Relaxed structures: Ba2ThAg2Se5

Films of Ba2ThAg2Se5 with (100) faces were cut to different thicknesses. Each has the bulk's composition, and bare surfaces. Indices refer to the conventional cell of the ordered crystal (C2/m). The in-plane lattice was held at the bulk's, and all atoms relaxed.

The (100) surface of Ba2ThAg2Se5 (C2/m), 6.3 Å film, relaxed in HSE06:
10
Lattice="10.4189 0 0 0 4.3966 0 0 0 17.2548" pbc="T T F"
Se 5.382 2.198 6.613
Se 2.016 0 7.029
Ba 10.001 2.198 6.977
Ag 5.974 0 7.776
Se 8.573 0 8.627
Th 3.363 2.198 8.627
Ag 0.752 0 9.479
Se 4.711 0 10.226
Ba 7.145 2.198 10.278
Se 1.345 2.198 10.642

The (100) surface of Ba2ThAg2Se5 (C2/m), 6.3 Å film, relaxed in PBEsol:
10
Lattice="10.0642 0 0 0 4.3472 0 0 0 17.2548" pbc="T T F"
Se 5.313 2.174 6.637
Ba 9.557 2.174 6.9
Se 1.957 0 6.98
Ag 5.723 0 7.903
Se 8.281 0 8.627
Th 3.249 2.174 8.627
Ag 0.774 0 9.351
Se 4.54 0 10.274
Ba 7.004 2.174 10.355
Se 1.185 2.174 10.618

The (100) surface of Ba2ThAg2Se5 (C2/m), 6.3 Å film, relaxed in r2SCAN:
10
Lattice="10.345 0 0 0 4.4089 0 0 0 17.2548" pbc="T T F"
Se 5.399 2.204 6.629
Ba 9.882 2.204 6.929
Se 2.003 0 7.003
Ag 5.918 0 7.825
Se 8.512 0 8.627
Th 3.339 2.204 8.627
Ag 0.761 0 9.43
Se 4.676 0 10.251
Ba 7.142 2.204 10.326
Se 1.28 2.204 10.626

The (100) surface of Ba2ThAg2Se5 (C2/m), 6.3 Å film, relaxed in r2SCAN+D3(BJ):
10
Lattice="10.2484 0 0 0 4.3861 0 0 0 17.2548" pbc="T T F"
Se 5.357 2.193 6.612
Ba 9.745 2.193 6.887
Se 1.971 0 6.994
Ag 5.857 0 7.837
Se 8.433 0 8.627
Th 3.308 2.193 8.627
Ag 0.759 0 9.418
Se 4.645 0 10.261
Ba 7.12 2.193 10.367
Se 1.26 2.193 10.642

The (100) surface of Ba2ThAg2Se5 (C2/m), 12.7 Å film, relaxed in HSE06:
20
Lattice="10.4189 0 0 0 4.3966 0 0 0 23.5814" pbc="T T F"
Se 6.128 2.198 6.433
Se 2.228 0 6.788
Ba 9.516 2.198 7.113
Ag 6.574 0 7.757
Th 3.765 2.198 8.132
Ag 1.078 0 9.183
Se 8.849 0 9.165
Se 4.892 0 9.847
Se 1.892 2.198 10.365
Ba 7.274 2.198 11.058
Ba 2.816 0 12.523
Se 8.197 0 13.216
Se 5.198 2.198 13.735
Se 1.241 2.198 14.417
Ag 9.012 2.198 14.399
Th 6.325 0 15.449
Ag 3.516 2.198 15.824
Ba 0.574 0 16.468
Se 7.862 2.198 16.794
Se 3.962 0 17.148

The (100) surface of Ba2ThAg2Se5 (C2/m), 12.7 Å film, relaxed in PBEsol:
20
Lattice="10.0642 0 0 0 4.3472 0 0 0 23.5814" pbc="T T F"
Se 5.977 2.174 6.453
Se 2.148 0 6.783
Ba 9.244 2.174 7.152
Ag 6.34 0 7.802
Th 3.648 2.174 8.175
Ag 1.094 0 9.149
Se 8.557 0 9.214
Se 4.744 0 9.892
Se 1.763 2.174 10.381
Ba 7.064 2.174 11.078
Ba 2.683 0 12.504
Se 7.984 0 13.2
Se 5.002 2.174 13.689
Se 1.189 2.174 14.367
Ag 8.652 2.174 14.432
Th 6.098 0 15.407
Ag 3.407 2.174 15.779
Ba 0.502 0 16.429
Se 7.599 2.174 16.799
Se 3.769 0 17.128

The (100) surface of Ba2ThAg2Se5 (C2/m), 12.7 Å film, relaxed in r2SCAN:
20
Lattice="10.345 0 0 0 4.4089 0 0 0 23.5814" pbc="T T F"
Se 6.085 2.204 6.421
Se 2.197 0 6.77
Ba 9.476 2.204 7.093
Ag 6.522 0 7.741
Th 3.732 2.204 8.136
Ag 1.071 0 9.161
Se 8.781 0 9.155
Se 4.864 0 9.852
Se 1.827 2.204 10.36
Ba 7.247 2.204 11.062
Ba 2.771 0 12.519
Se 8.192 0 13.221
Se 5.154 2.204 13.729
Se 1.238 2.204 14.427
Ag 8.947 2.204 14.421
Th 6.287 0 15.445
Ag 3.496 2.204 15.841
Ba 0.542 0 16.489
Se 7.822 2.204 16.812
Se 3.933 0 17.161

The (100) surface of Ba2ThAg2Se5 (C2/m), 12.7 Å film, relaxed in r2SCAN+D3(BJ):
20
Lattice="10.2484 0 0 0 4.3861 0 0 0 23.5814" pbc="T T F"
Se 5.987 2.193 6.421
Se 2.128 0 6.789
Ba 9.374 2.193 7.085
Ag 6.419 0 7.751
Th 3.663 2.193 8.167
Se 8.67 0 9.149
Ag 1.04 0 9.194
Se 4.8 0 9.878
Se 1.769 2.193 10.399
Ba 7.182 2.193 11.054
Ba 2.743 0 12.528
Se 8.156 0 13.182
Se 5.125 2.193 13.704
Se 1.255 2.193 14.432
Ag 8.885 2.193 14.387
Th 6.262 0 15.415
Ag 3.506 2.193 15.831
Ba 0.551 0 16.497
Se 7.797 2.193 16.792
Se 3.937 0 17.16

The (100) surface of Ba2ThAg2Se5 (C2/m), 19.0 Å film, relaxed in HSE06:
30
Lattice="10.4189 0 0 0 4.3966 0 0 0 29.908" pbc="T T F"
Se 5.906 2.198 6.401
Se 2.071 0 6.858
Ba 9.601 2.198 6.96
Ag 6.4 0 7.685
Th 3.656 2.198 8.202
Se 8.782 0 8.917
Ag 0.995 0 9.319
Se 4.804 0 9.87
Se 1.803 2.198 10.496
Ba 7.309 2.198 10.807
Ba 2.606 0 12.751
Se 8.651 0 12.817
Se 5.347 2.198 13.505
Ag 9.478 2.198 14.027
Th 6.727 0 14.954
Se 1.517 2.198 14.954
Ag 3.975 2.198 15.881
Se 8.106 2.198 16.403
Se 4.803 0 17.091
Ba 0.428 0 17.157
Ba 6.144 2.198 19.101
Se 1.231 2.198 19.412
Se 8.649 0 20.038
Ag 2.04 0 20.589
Se 4.671 0 20.991
Th 9.797 2.198 21.706
Ag 7.054 0 22.223
Ba 3.852 2.198 22.948
Se 0.964 0 23.05
Se 7.547 2.198 23.507

The (100) surface of Ba2ThAg2Se5 (C2/m), 19.0 Å film, relaxed in PBEsol:
30
Lattice="10.0642 0 0 0 4.3472 0 0 0 29.908" pbc="T T F"
Se 5.789 2.174 6.477
Se 2.011 0 6.877
Ba 9.196 2.174 7.012
Ag 6.147 0 7.808
Th 3.52 2.174 8.284
Se 8.487 0 9.016
Ag 1.014 0 9.285
Se 4.639 0 9.973
Se 1.656 2.174 10.537
Ba 7.098 2.174 10.874
Ba 2.449 0 12.759
Se 8.454 0 12.834
Se 5.143 2.174 13.478
Ag 9.088 2.174 14.092
Th 6.498 0 14.954
Se 1.466 2.174 14.954
Ag 3.907 2.174 15.816
Se 7.852 2.174 16.43
Ba 0.482 0 17.15
Se 4.542 0 17.074
Ba 5.898 2.174 19.034
Se 1.275 2.174 19.371
Se 8.356 0 19.935
Ag 1.917 0 20.623
Se 4.509 0 20.892
Th 9.475 2.174 21.624
Ag 6.848 0 22.1
Ba 3.799 2.174 22.896
Se 0.92 0 23.031
Se 7.206 2.174 23.431

The (100) surface of Ba2ThAg2Se5 (C2/m), 19.0 Å film, relaxed in r2SCAN:
30
Lattice="10.345 0 0 0 4.4089 0 0 0 29.908" pbc="T T F"
Se 5.888 2.204 6.394
Se 2.059 0 6.828
Ba 9.487 2.204 6.917
Ag 6.34 0 7.685
Th 3.616 2.204 8.204
Se 8.716 0 8.904
Ag 0.991 0 9.273
Se 4.772 0 9.879
Se 1.73 2.204 10.48
Ba 7.285 2.204 10.81
Ba 2.554 0 12.735
Se 8.635 0 12.824
Se 5.301 2.204 13.492
Ag 9.399 2.204 14.042
Th 6.679 0 14.954
Se 1.506 2.204 14.954
Ag 3.959 2.204 15.866
Se 8.057 2.204 16.416
Se 4.722 0 17.084
Ba 0.458 0 17.173
Ba 6.073 2.204 19.098
Se 1.283 2.204 19.428
Se 8.586 0 20.029
Ag 2.021 0 20.635
Se 4.642 0 21.004
Th 9.741 2.204 21.704
Ag 7.018 0 22.223
Ba 3.871 2.204 22.991
Se 0.954 0 23.08
Se 7.47 2.204 23.514

The (100) surface of Ba2ThAg2Se5 (C2/m), 19.0 Å film, relaxed in r2SCAN+D3(BJ):
30
Lattice="10.2484 0 0 0 4.3861 0 0 0 29.908" pbc="T T F"
Se 5.802 2.193 6.432
Se 2.004 0 6.87
Ba 9.358 2.193 6.936
Ag 6.236 0 7.74
Th 3.547 2.193 8.262
Se 8.606 0 8.933
Ag 0.957 0 9.319
Se 4.703 0 9.942
Se 1.667 2.193 10.535
Ba 7.21 2.193 10.837
Ba 2.524 0 12.756
Se 8.568 0 12.82
Se 5.24 2.193 13.492
Ag 9.306 2.193 14.039
Th 6.617 0 14.954
Se 1.492 2.193 14.954
Ag 3.927 2.193 15.869
Se 7.993 2.193 16.416
Se 4.666 0 17.088
Ba 0.46 0 17.152
Ba 6.023 2.193 19.071
Se 1.318 2.193 19.373
Se 8.53 0 19.966
Ag 2.027 0 20.589
Se 4.627 0 20.975
Th 9.686 2.193 21.646
Ag 6.997 0 22.168
Se 0.981 0 23.038
Ba 3.875 2.193 22.972
Se 7.431 2.193 23.476
